Relaxed crystal structures

Ta9VO25 (I-4), relaxed in r2SCAN:
{"group": "I-4", "cell": {"a": 15.734, "c": 3.828}, "sites": [["Ta", "2a", 0, 0, 0], ["Ta", "8g", 0.1033, 0.2201, 0.9984], ["Ta", "8g", 0.1184, 0.6764, 0.997], ["V", "2c", 0, 0.5, 0.25], ["O", "2b", 0, 0, 0.5], ["O", "8g", 0.0114, 0.7211, 0.9954], ["O", "8g", 0.052, 0.1157, 0], ["O", "8g", 0.0563, 0.4275, 0.4885], ["O", "8g", 0.1128, 0.2524, 0.4975], ["O", "8g", 0.1475, 0.6585, 0.5024], ["O", "8g", 0.1767, 0.7833, 0.0066]]}

LaAuO3 (Pbcm), relaxed in r2SCAN:
{"group": "Pbcm", "cell": {"a": 4.045, "b": 13.111, "c": 5.705}, "sites": [["La", "4d", 0.235, 0.0818, 0.25], ["Au", "4d", 0.428, 0.8295, 0.25], ["O", "4c", 0.3311, 0.25, 0], ["O", "8e", 0.2438, 0.5795, 0.5061]]}

La4Au2O9 (Pbcn), relaxed in r2SCAN:
{"group": "Pbcn", "cell": {"a": 12.121, "b": 6.342, "c": 12.123}, "sites": [["La", "8d", 0.0111, 0.243, 0.089], ["La", "8d", 0.1598, 0.1989, 0.7641], ["Au", "8d", 0.229, 0.4217, 0.511], ["O", "4c", 0, 0.0228, 0.25], ["O", "8d", 0.0799, 0.391, 0.5859], ["O", "8d", 0.1181, 0.0554, 0.9475], ["O", "8d", 0.1643, 0.4436, 0.356], ["O", "8d", 0.1991, 0.1189, 0.1566]]}

Nd4Au2O9 (Pbcn), no spin, relaxed in r2SCAN:
{"group": "Pbcn", "cell": {"a": 11.966, "b": 6.161, "c": 11.991}, "sites": [["Nd", "8d", 0.012, 0.2421, 0.0894], ["Nd", "8d", 0.1594, 0.1979, 0.7647], ["Au", "8d", 0.2283, 0.4193, 0.5112], ["O", "4c", 0, 0.0237, 0.25], ["O", "8d", 0.0779, 0.3868, 0.588], ["O", "8d", 0.117, 0.0586, 0.947], ["O", "8d", 0.1636, 0.4402, 0.3539], ["O", "8d", 0.1982, 0.1239, 0.1574]]}
